Relaxed point defects in Pr2SeS2 (Pnma)

Each is one defect in a periodic cell, named by the atoms that it adds and removes. Nearby atoms may have rearranged, and its site needn't be the most stable one. Unless it was free, the lattice is the bulk crystal's, which may come from another functional.

Pr in place of one S atom (Pr33S31Se16, charge +4, atomic moments summing to 0.6 μB), loosely relaxed in r2SCAN:
80
Lattice="7.7161 -8.2122 0 7.7161 8.2122 0 0 0 16.0373" pbc="T T T"
Pr 5.765 -5.146 0.705
Pr 5.755 -1.021 0.724
Pr 13.481 -1.016 0.705
Pr 5.755 3.073 0.723
S 8.679 -5.133 1.086
S 8.657 -0.99 1.105
S 8.658 3.04 1.104
S 8.676 7.184 1.088
Se 3.922 -3.109 1.748
Se 11.637 -3.053 1.747
Se 3.877 1.027 1.756
Se 11.614 1.025 1.753
Pr 8.784 -3.032 3.227
Pr 1.113 1.024 3.25
Pr 8.784 5.08 3.229
Pr 8.795 1.023 3.278
S 6.61 -5.164 3.533
S 6.53 -0.988 3.504
S 14.324 -0.994 3.534
S 6.529 3.044 3.503
S 10.424 -5.058 4.424
S 2.709 -1.102 4.425
S 10.438 -1.038 4.527
S 10.437 3.089 4.528
Pr 4.935 -3.094 4.641
Pr 12.626 1.029 4.635
Pr 4.934 5.149 4.641
Pr 4.881 1.028 4.739
Se 7.629 -2.797 6.195
Se 7.832 1.027 6.217
Se 7.629 4.849 6.195
Se 8.109 -7.185 6.583
S 4.898 -5.149 6.905
S 12.614 -1.013 6.905
Pr 9.478 -4.713 7.043
Pr 1.762 -1.447 7.046
S 4.614 -0.879 7.094
S 4.612 2.927 7.096
Pr 9.707 -0.966 7.336
Pr 9.705 3.017 7.338
Pr 6.171 1.024 8.621
Pr 5.733 -3.02 8.699
Pr 13.475 1.026 8.695
Pr 5.734 5.068 8.697
S 10.61 1.025 9.145
S 10.59 -3.049 9.164
S 10.589 5.104 9.166
Pr 1.976 1.024 9.393
Se 7.777 -5.092 9.741
Se 7.774 7.142 9.74
Se 7.696 -1.101 9.826
Se 7.699 3.149 9.827
S 4.51 1.024 10.979
Pr 10.492 -0.948 11.358
Pr 10.495 2.996 11.357
S 5.063 -3.164 11.521
S 12.768 1.025 11.503
S 5.059 5.22 11.52
Pr 10.516 -4.788 11.649
Pr 2.801 -1.377 11.655
S 1.207 1.026 12.369
S 8.79 1.027 12.534
S 8.79 -2.937 12.629
S 8.791 4.983 12.631
Pr 6.625 -5.153 12.816
Pr 6.6 -1.044 12.77
Pr 14.344 -1.006 12.816
Pr 6.594 3.099 12.769
Se 3.828 -1.056 14.334
Se 11.533 -1.006 14.29
Se 3.822 3.106 14.334
Se 11.527 3.057 14.295
S 6.811 -7.187 14.908
S 6.682 1.026 14.887
S 6.733 -3.075 14.96
S 6.733 5.124 14.96
Pr 9.644 1.023 15.317
Pr 9.651 -3.033 15.408
Pr 1.965 1.023 15.351
Pr 9.65 5.09 15.41

Pr in place of one Se atom (Pr33S32Se15, charge +3, atomic moments summing to 1 μB), relaxed in r2SCAN:
80
Lattice="7.7161 -8.2122 0 7.7161 8.2122 0 0 0 16.0373" pbc="T T T"
Pr 5.731 -5.131 0.666
Pr 5.774 -1.047 0.685
Pr 13.449 -1.03 0.669
Pr 5.773 3.096 0.685
S 8.657 -5.055 1.019
S 8.658 7.105 1.023
S 8.655 -1.035 1.125
S 8.655 3.086 1.126
Se 3.956 1.024 1.721
Se 11.531 1.024 1.653
Se 3.929 -3.087 1.838
Se 11.645 -3.075 1.837
Pr 1.168 1.027 2.869
Pr 8.802 -3.15 3.292
Pr 8.66 1.023 3.264
Pr 8.8 5.199 3.296
S 6.535 -1.057 3.518
S 6.534 3.113 3.517
S 6.6 -5.343 3.592
S 14.317 -0.812 3.595
Pr 12.176 1.026 4.469
S 10.321 3.165 4.549
S 10.32 -1.114 4.553
S 10.223 -5.342 4.654
Pr 5.007 -3.149 4.712
S 2.502 -0.809 4.657
Pr 4.87 1.028 4.718
Pr 5.007 5.205 4.714
Pr 7.346 -7.166 5.88
Se 7.841 -3.259 6.285
Se 7.782 1.025 6.253
Se 7.844 5.298 6.285
S 12.729 -0.793 6.834
S 12.72 2.846 6.835
S 4.944 -1.1 6.881
S 4.948 3.149 6.879
Pr 9.602 -1.006 7.349
Pr 9.606 3.057 7.347
Pr 9.904 -5.027 7.498
Pr 2.181 -1.134 7.497
Pr 5.905 -3.143 8.703
Pr 5.881 1.025 8.708
Pr 5.909 5.193 8.704
Pr 13.359 1.025 8.979
S 3.003 -3.189 9.122
S 10.724 -2.968 9.12
S 2.993 1.025 9.126
S 10.526 1.024 9.183
Se 7.73 -5.224 9.695
Se 7.729 7.274 9.698
Se 7.674 -1.06 9.766
Se 7.675 3.109 9.767
Pr 10.539 -5.131 11.372
Pr 2.821 -1.035 11.372
Pr 10.476 -1.025 11.382
Pr 10.477 3.071 11.382
S 5.048 -3.111 11.502
S 5.034 1.024 11.514
S 5.047 5.16 11.503
S 12.673 1.025 11.662
S 8.862 -3.099 12.523
S 1.166 1.024 12.523
S 8.835 1.024 12.543
S 8.863 5.148 12.525
Pr 6.647 -5.122 12.773
Pr 6.624 -1.029 12.751
Pr 14.363 -1.039 12.774
Pr 6.625 3.082 12.75
Se 3.804 -1.058 14.274
Se 11.522 -1.014 14.309
Se 3.802 3.109 14.274
Se 11.52 3.063 14.31
S 6.742 -3.085 14.922
S 6.725 1.025 14.94
S 6.742 5.133 14.923
S 6.778 -7.189 14.96
Pr 9.654 -3.043 15.319
Pr 1.99 1.025 15.268
Pr 9.606 1.026 15.337
Pr 9.656 5.094 15.321

Pr in place of one Se atom (Pr33S32Se15, charge +5), loosely relaxed in r2SCAN:
80
Lattice="7.7161 -8.2122 0 7.7161 8.2122 0 0 0 16.0373" pbc="T T T"
Pr 13.417 -0.985 0.643
Pr 5.719 -5.075 0.674
Pr 5.759 -0.996 0.678
Pr 5.737 3.115 0.663
S 8.656 -5.031 0.994
S 8.649 -0.988 1.101
S 8.645 3.133 1.102
S 8.639 7.201 1.079
Se 3.891 1.043 1.745
Se 11.536 1.075 1.697
Se 11.595 -3.038 1.755
Se 3.89 -3.013 1.854
Pr 1.158 1.17 2.934
Pr 8.784 -3.037 3.234
Pr 8.815 5.142 3.197
Pr 8.692 1.05 3.254
S 6.618 -5.284 3.546
S 6.532 -1.019 3.503
S 6.531 3.133 3.484
S 14.234 -0.896 3.575
S 10.345 -5.155 4.541
S 10.334 -1.015 4.508
Pr 12.295 1.121 4.492
S 10.373 3.2 4.546
Pr 4.786 5.056 4.604
Pr 5.086 -3.183 4.69
Pr 4.915 1.063 4.694
S 2.324 -0.633 4.824
Pr 7.401 7.685 6.137
Se 7.791 1.078 6.245
Se 7.845 5.021 6.246
Se 7.836 -3.228 6.251
S 5.124 -1.118 6.839
S 12.528 -0.924 6.874
S 12.693 2.877 6.858
S 4.877 3.117 6.878
Pr 9.528 -1.042 7.309
Pr 9.79 -5.073 7.413
Pr 9.723 2.964 7.384
Pr 2.545 -1.262 7.588
Pr 5.977 -3.159 8.747
Pr 5.926 1.038 8.723
Pr 5.801 5.098 8.744
Pr 13.307 1.09 8.972
S 10.639 -3.076 9.098
S 3.002 0.978 9.074
S 10.508 0.962 9.2
S 10.778 4.928 9.205
Se 7.722 7.339 9.251
Se 7.736 -5.263 9.715
Se 7.687 -1.049 9.774
Se 7.702 3.138 9.766
Pr 10.511 -5.138 11.364
Pr 2.873 -1.035 11.441
Pr 10.465 -1.041 11.375
Pr 10.472 3.056 11.449
S 5.068 -3.082 11.532
S 5.027 1.052 11.501
S 5.039 5.208 11.497
S 12.679 1.038 11.644
S 8.85 -3.101 12.512
S 1.127 0.978 12.466
S 8.829 5.208 12.488
S 8.83 1.026 12.552
Pr 6.613 3.101 12.74
Pr 6.642 -5.096 12.774
Pr 6.639 -1.004 12.758
Pr 14.331 -1.009 12.832
Se 3.792 3.127 14.248
Se 3.813 -1.015 14.288
Se 11.523 -0.975 14.297
Se 11.505 3.12 14.319
S 6.73 -3.041 14.928
S 6.716 1.068 14.935
S 6.73 5.17 14.932
S 6.754 -7.14 14.954
Pr 1.965 1.061 15.235
Pr 9.65 -3.013 15.289
Pr 9.613 1.066 15.334
Pr 9.644 5.162 15.304

Pr in place of one Se atom (Pr33S32Se15, charge +4, atomic moments summing to 0.5 μB), loosely relaxed in r2SCAN:
80
Lattice="7.7161 -8.2122 0 7.7161 8.2122 0 0 0 16.0373" pbc="T T T"
Pr 5.729 -5.135 0.669
Pr 5.78 -1.061 0.684
Pr 13.446 -1.025 0.67
Pr 5.781 3.111 0.684
S 8.67 -5.063 1.02
S 8.67 7.116 1.021
S 8.661 -1.042 1.123
S 8.662 3.093 1.124
Se 3.96 1.025 1.699
Se 11.519 1.025 1.66
Se 11.652 -3.063 1.85
Se 3.936 -3.098 1.852
Pr 1.252 1.026 2.846
Pr 8.82 -3.139 3.29
Pr 8.641 1.024 3.251
Pr 8.817 5.191 3.294
S 6.544 -1.074 3.519
S 6.544 3.126 3.519
S 6.633 -5.4 3.633
S 14.352 -0.751 3.637
Pr 12.153 1.026 4.471
S 10.246 -5.352 4.636
S 10.326 -1.122 4.56
S 2.522 -0.796 4.643
S 10.326 3.173 4.556
Pr 5.024 -3.156 4.717
Pr 4.894 1.027 4.717
Pr 5.024 5.207 4.717
Pr 7.241 -7.166 5.931
Se 7.832 -3.292 6.275
Se 7.774 1.025 6.25
Se 7.834 5.331 6.275
S 4.958 -1.115 6.877
S 12.734 -0.753 6.861
S 12.724 2.806 6.862
S 4.96 3.163 6.877
Pr 9.578 -1.012 7.351
Pr 9.579 3.061 7.35
Pr 9.913 -5.022 7.474
Pr 2.194 -1.143 7.477
Pr 5.91 -3.144 8.714
Pr 5.883 1.025 8.715
Pr 5.912 5.193 8.713
S 3.003 -3.19 9.112
S 10.721 -2.974 9.109
S 2.99 1.025 9.095
Pr 13.313 1.024 9.077
S 10.49 1.023 9.192
Se 7.725 -5.265 9.653
Se 7.724 7.314 9.658
Se 7.671 -1.068 9.764
Se 7.672 3.116 9.764
Pr 10.542 -5.133 11.372
Pr 2.826 -1.033 11.372
Pr 10.458 -1.028 11.389
Pr 10.458 3.076 11.389
S 5.042 -3.122 11.505
S 5.023 1.025 11.509
S 5.043 5.17 11.504
S 12.638 1.025 11.708
S 8.851 -3.112 12.51
S 1.154 1.023 12.493
S 8.824 1.023 12.545
S 8.852 5.159 12.512
Pr 6.618 -1.03 12.744
Pr 6.618 3.082 12.744
Pr 6.642 -5.12 12.784
Pr 14.358 -1.043 12.783
Se 3.814 -1.064 14.267
Se 11.526 -1.018 14.311
Se 3.812 3.114 14.268
Se 11.526 3.069 14.312
S 6.744 -3.089 14.922
S 6.718 1.026 14.943
S 6.745 5.14 14.924
S 6.779 -7.187 14.958
Pr 1.997 1.024 15.213
Pr 9.661 -3.043 15.306
Pr 9.607 1.026 15.332
Pr 9.661 5.095 15.308

Pr in place of one Se atom (Pr33S32Se15, charge +2, atomic moments summing to 0.6 μB), relaxed in r2SCAN:
80
Lattice="7.7161 -8.2122 0 7.7161 8.2122 0 0 0 16.0373" pbc="T T T"
Pr 5.737 -5.127 0.675
Pr 5.785 -1.052 0.692
Pr 13.455 -1.033 0.676
Pr 5.785 3.1 0.692
S 8.66 -5.065 1.021
S 8.66 7.11 1.022
S 8.661 -1.036 1.121
S 8.66 3.085 1.125
Se 11.546 1.023 1.641
Se 3.961 1.023 1.715
Se 3.924 -3.085 1.825
Se 11.641 -3.077 1.826
Pr 1.172 1.023 2.883
Pr 8.778 -3.151 3.303
Pr 8.676 1.021 3.282
Pr 8.778 5.194 3.307
S 6.534 -1.054 3.522
S 6.533 3.108 3.522
S 6.596 -5.336 3.595
S 14.318 -0.816 3.6
S 10.317 -1.124 4.548
Pr 12.161 1.027 4.473
S 10.319 3.174 4.545
S 10.239 -5.318 4.638
S 2.52 -0.832 4.637
Pr 4.983 -3.149 4.698
Pr 4.876 1.031 4.712
Pr 4.982 5.21 4.703
Pr 7.33 -7.156 5.871
Se 7.834 -3.256 6.292
Se 7.792 1.027 6.261
Se 7.838 5.294 6.293
S 12.714 -0.801 6.833
S 12.701 2.86 6.84
S 4.941 -1.088 6.882
S 4.947 3.139 6.883
Pr 9.612 -1.02 7.347
Pr 9.612 3.071 7.346
Pr 9.9 -5.045 7.483
Pr 2.175 -1.114 7.481
Pr 5.891 -3.139 8.699
Pr 5.876 1.026 8.71
Pr 5.894 5.198 8.702
Pr 13.36 1.023 8.975
S 2.993 -3.168 9.134
S 10.714 -2.985 9.131
S 2.993 1.028 9.146
S 10.529 1.026 9.181
Se 7.722 -5.216 9.697
Se 7.724 7.266 9.704
Se 7.676 -1.064 9.766
Se 7.672 3.112 9.765
Pr 10.543 -5.134 11.366
Pr 2.835 -1.036 11.365
Pr 10.485 -1.03 11.379
Pr 10.482 3.072 11.381
S 5.051 -3.117 11.505
S 5.044 1.023 11.522
S 5.049 5.154 11.509
S 12.678 1.027 11.66
S 8.867 -3.094 12.523
S 1.17 1.021 12.521
S 8.84 1.023 12.543
S 8.867 5.155 12.524
Pr 6.63 -1.03 12.749
Pr 6.637 3.082 12.748
Pr 6.66 -5.123 12.769
Pr 14.367 -1.037 12.769
Se 3.805 -1.058 14.277
Se 11.521 -1.018 14.309
Se 3.809 3.105 14.273
Se 11.524 3.066 14.309
S 6.745 -3.087 14.92
S 6.727 1.023 14.942
S 6.745 5.132 14.92
S 6.779 -7.19 14.955
Pr 9.654 -3.05 15.324
Pr 1.988 1.024 15.267
Pr 9.607 1.027 15.338
Pr 9.654 5.09 15.323
